Relaxed crystal structures

Ti2TaSi6 (C222), relaxed in r2SCAN:
{"group": "C222", "cell": {"a": 4.737, "b": 8.172, "c": 6.563}, "sites": [["Ta", "2b", 0, 0.5, 0], ["Ti", "4k", 0.25, 0.25, 0.668], ["Si", "4g", 0, 0.1633, 0], ["Si", "8l", 0.237, 0.081, 0.3362]]}

Ta2CoSi2 (C2/m), relaxed in LDA:
{"group": "C2/m", "cell": {"a": 9.477, "b": 3.633, "c": 8.936, "beta": 118.66}, "sites": [["Ta", "4i", 0.016, 0, 0.1798], ["Ta", "4i", 0.1916, 0, 0.6038], ["Co", "4i", 0.2862, 0, 0.1372], ["Si", "4i", 0.3569, 0, 0.9337], ["Si", "4i", 0.4807, 0, 0.6192]]}

TaFeSi (Pnma), relaxed in LDA:
{"group": "Pnma", "cell": {"a": 6.084, "b": 3.679, "c": 6.84}, "sites": [["Ta", "4c", 0.0131, 0.25, 0.1885], ["Fe", "4c", 0.1482, 0.25, 0.5663], ["Si", "4c", 0.2795, 0.25, 0.8871]]}
